Relaxed surfaces of Li3Hf9N11 (P-3m1)

Miller indices refer to the conventional cell with roughly a = 6.3 Å, c = 7.8 Å. A slab's termination, or an adsorbate's site, needn't be the most stable one. Unless it was free, the lattice is the bulk crystal's, which may come from another functional.

A (10-11) slab (27 Hf, 9 Li and 33 N atoms), relaxed in r2SCAN with the first 23 atoms held:
69
Lattice="6.297 0 0 3.1485 9.431 0 0 0 26.1686" pbc="T T F"
Hf 3.149 9.403 11.949
N 1.574 1.548 11.983
N 4.723 1.548 11.983
Hf 3.149 3.124 12.017
Li 6.297 3.102 11.97
N 1.582 4.685 11.973
N 4.715 4.685 11.973
Li 3.149 6.263 11.983
Hf 6.297 6.263 11.983
N 4.715 7.841 11.993
N 7.879 7.841 11.993
Li 6.297 9.425 11.996
Hf 1.596 1.569 14.211
Hf 4.701 1.569 14.211
N 3.149 3.098 14.196
N 6.297 3.101 14.208
Hf 1.574 4.687 14.208
Hf 4.723 4.687 14.208
N 3.149 6.272 14.207
N 6.297 6.275 14.219
Hf 4.745 7.804 14.205
Hf 7.849 7.804 14.205
N 6.297 9.402 14.208
Hf 3.149 3.185 7.34
Hf 6.297 0.042 7.483
Hf 6.297 6.359 7.478
N 1.566 1.514 7.609
N 4.731 1.514 7.609
N 1.62 4.619 7.613
N 4.677 4.619 7.613
Li 3.149 6.242 7.644
N 4.744 7.796 7.608
N 7.85 7.796 7.608
Li 6.297 9.425 7.643
Li 6.297 3.118 7.651
N 0 0.001 9.697
Hf 1.568 1.54 9.719
Hf 4.729 1.54 9.719
Hf 4.741 4.717 9.716
Hf 7.853 4.717 9.716
N 6.297 6.248 9.678
Hf 4.725 7.838 9.735
Hf 7.869 7.838 9.735
N 6.297 3.123 9.789
N 3.149 6.249 9.791
N 6.297 9.422 9.793
Li 6.297 3.114 16.345
Li 6.297 9.382 16.323
Hf 3.149 3.102 16.401
Li 3.149 6.272 16.355
Hf 6.297 6.268 16.421
Hf 3.149 9.393 16.393
N 1.578 1.547 16.49
N 4.719 1.547 16.49
N 1.573 4.681 16.503
N 4.724 4.681 16.503
N 4.725 7.827 16.486
N 7.869 7.827 16.486
Hf 1.574 1.535 18.531
Hf 4.723 1.535 18.531
Hf 1.613 4.635 18.548
Hf 4.684 4.635 18.548
Hf 4.69 7.868 18.543
Hf 7.904 7.868 18.543
N 3.149 9.375 18.619
N 3.149 3.129 18.652
N 6.297 3.136 18.872
N 3.149 6.252 18.881
N 6.297 9.365 18.873

A (10-11) slab (18 Hf, 6 Li and 22 N atoms), relaxed in RPBE with the first 23 atoms held:
46
Lattice="6.3661 0 0 3.183 9.539 0 0 0 21.7968" pbc="T T F"
N 3.183 0.002 9.785
N 6.366 0.004 9.798
Hf 1.569 1.549 9.782
Hf 4.797 1.549 9.782
N 6.366 3.166 9.785
Hf 4.797 4.784 9.789
Hf 7.935 4.784 9.789
N 3.183 6.331 9.786
N 6.366 6.329 9.773
Hf 4.775 7.936 9.785
Hf 7.958 7.936 9.785
Li 3.183 0.002 12.048
N 1.592 1.573 12.035
N 4.775 1.573 12.035
Li 6.366 3.144 12.022
N 1.599 4.745 12.024
N 4.767 4.745 12.024
Li 3.183 6.343 12.035
Hf 6.366 6.343 12.035
N 4.767 7.94 12.046
N 7.965 7.94 12.046
Hf 3.183 9.517 11.999
Hf 3.183 3.168 12.071
Hf 3.183 3.231 7.392
Hf 6.366 0.039 7.54
Hf 6.366 6.456 7.545
N 1.583 1.538 7.646
N 4.783 1.538 7.646
N 4.796 7.893 7.613
N 7.936 7.893 7.613
Li 3.183 0.008 7.653
Li 6.366 3.156 7.675
N 1.65 4.665 7.652
N 4.716 4.665 7.652
Li 3.183 6.308 7.654
Hf 1.62 1.609 14.139
Hf 4.746 1.609 14.139
Hf 1.588 4.752 14.128
Hf 4.778 4.752 14.128
Hf 4.809 7.886 14.143
Hf 7.923 7.886 14.143
N 3.183 3.132 14.285
N 6.366 6.367 14.288
N 6.366 3.128 14.458
N 3.183 6.374 14.459
N 6.366 9.517 14.471

A (10-11) slab (18 Hf, 6 Li and 22 N atoms), relaxed in RPBE with the first 23 atoms held:
46
Lattice="6.3661 0 0 3.183 9.539 0 0 0 21.7968" pbc="T T F"
Hf 3.183 3.231 6.142
Hf 6.366 0.039 6.29
Hf 6.366 6.456 6.295
Li 3.183 0.008 6.403
N 1.583 1.538 6.396
N 4.783 1.538 6.396
Li 6.366 3.156 6.425
N 1.65 4.665 6.402
N 4.716 4.665 6.402
Li 3.183 6.308 6.404
N 4.796 7.893 6.363
N 7.936 7.893 6.363
N 3.183 0.002 8.535
N 6.366 0.004 8.548
Hf 1.569 1.549 8.532
Hf 4.797 1.549 8.532
N 6.366 3.166 8.535
Hf 4.797 4.784 8.539
Hf 7.935 4.784 8.539
N 3.183 6.331 8.536
N 6.366 6.329 8.523
Hf 4.775 7.936 8.535
Hf 7.958 7.936 8.535
Li 3.183 0.003 10.717
Li 6.366 3.15 10.688
Li 3.183 6.349 10.704
Hf 3.183 3.17 10.786
Hf 6.366 6.347 10.797
Hf 3.183 9.529 10.845
N 1.594 1.582 10.87
N 4.772 1.582 10.87
N 1.589 4.761 10.867
N 4.777 4.761 10.867
N 4.777 7.931 10.867
N 7.955 7.931 10.867
Hf 1.627 1.625 12.944
Hf 4.739 1.625 12.944
Hf 1.591 4.758 12.931
Hf 4.775 4.758 12.931
Hf 4.813 7.888 12.946
Hf 7.919 7.888 12.946
N 3.183 3.146 13.035
N 6.366 6.369 13.061
N 6.366 3.134 13.296
N 3.183 6.38 13.293
N 6.366 9.525 13.307

A (10-11) slab (18 Hf, 6 Li and 22 N atoms), relaxed in RPBE with the first 23 atoms held:
46
Lattice="6.3661 0 0 3.183 9.539 0 0 0 21.7968" pbc="T T F"
N 6.366 3.128 6.089
N 3.183 6.374 6.088
N 6.366 9.517 6.075
N 3.183 3.132 6.262
N 6.366 6.367 6.259
Hf 1.62 1.609 6.407
Hf 4.746 1.609 6.407
Hf 1.588 4.752 6.419
Hf 4.778 4.752 6.419
Hf 4.809 7.886 6.403
Hf 7.923 7.886 6.403
Li 3.183 0.002 8.499
N 1.592 1.573 8.512
N 4.775 1.573 8.512
Li 6.366 3.144 8.525
Hf 3.183 3.168 8.476
N 1.599 4.745 8.523
N 4.767 4.745 8.523
Li 3.183 6.343 8.512
Hf 6.366 6.343 8.512
N 4.767 7.94 8.501
N 7.965 7.94 8.501
Hf 3.183 9.517 8.548
N 6.366 3.162 10.72
N 3.183 6.331 10.719
N 6.366 9.526 10.71
Hf 1.577 1.555 10.84
Hf 4.789 1.555 10.84
Hf 4.798 4.774 10.845
Hf 7.935 4.774 10.845
Hf 4.776 7.929 10.785
Hf 7.957 7.929 10.785
N 6.366 6.325 10.862
N 3.183 9.536 10.853
Li 3.183 0.01 12.923
N 1.6 1.554 12.947
N 4.766 1.554 12.947
Li 6.366 3.156 12.918
N 1.649 4.671 12.945
N 4.718 4.671 12.945
Li 3.183 6.309 12.925
Hf 6.366 6.468 13.05
N 4.788 7.907 12.973
N 7.944 7.907 12.973
Hf 3.183 9.53 13.046
Hf 3.183 3.203 13.216

A (10-11) slab with CO added as an adsorbate (1 C, 18 Hf, 6 Li, 22 N and 1 O atoms), relaxed in RPBE with the first 23 atoms held:
48
Lattice="6.3661 0 0 3.183 9.539 0 0 0 21.7968" pbc="T T F"
Hf 3.183 3.231 6.142
Hf 6.366 0.039 6.29
Hf 6.366 6.456 6.295
Li 3.183 0.008 6.403
N 1.583 1.538 6.396
N 4.783 1.538 6.396
Li 6.366 3.156 6.425
N 1.65 4.665 6.402
N 4.716 4.665 6.402
Li 3.183 6.308 6.404
N 4.796 7.893 6.363
N 7.936 7.893 6.363
N 3.183 0.002 8.535
N 6.366 0.004 8.548
Hf 1.569 1.549 8.532
Hf 4.797 1.549 8.532
N 6.366 3.166 8.535
Hf 4.797 4.784 8.539
Hf 7.935 4.784 8.539
N 3.183 6.331 8.536
N 6.366 6.329 8.523
Hf 4.775 7.936 8.535
Hf 7.958 7.936 8.535
Li 6.366 3.162 10.693
Li 6.366 9.535 10.75
Hf 3.183 3.183 10.77
N 4.784 4.766 10.848
N 7.949 4.766 10.848
Li 3.183 6.336 10.755
Hf 6.366 6.368 10.803
N 1.584 1.578 10.868
N 4.782 1.578 10.868
N 4.785 7.935 10.888
N 7.947 7.935 10.888
Hf 3.183 9.461 10.869
Hf 1.613 1.639 12.925
Hf 4.753 1.639 12.925
Hf 1.598 4.767 12.913
Hf 4.768 4.767 12.913
N 3.183 3.207 13.049
Hf 4.776 7.933 13.04
Hf 7.956 7.933 13.04
N 6.366 6.377 13.074
C 6.366 0.067 13.152
N 6.366 3.22 13.245
N 3.183 6.274 13.173
N 3.183 0.01 13.287
O 3.183 8.758 14.338
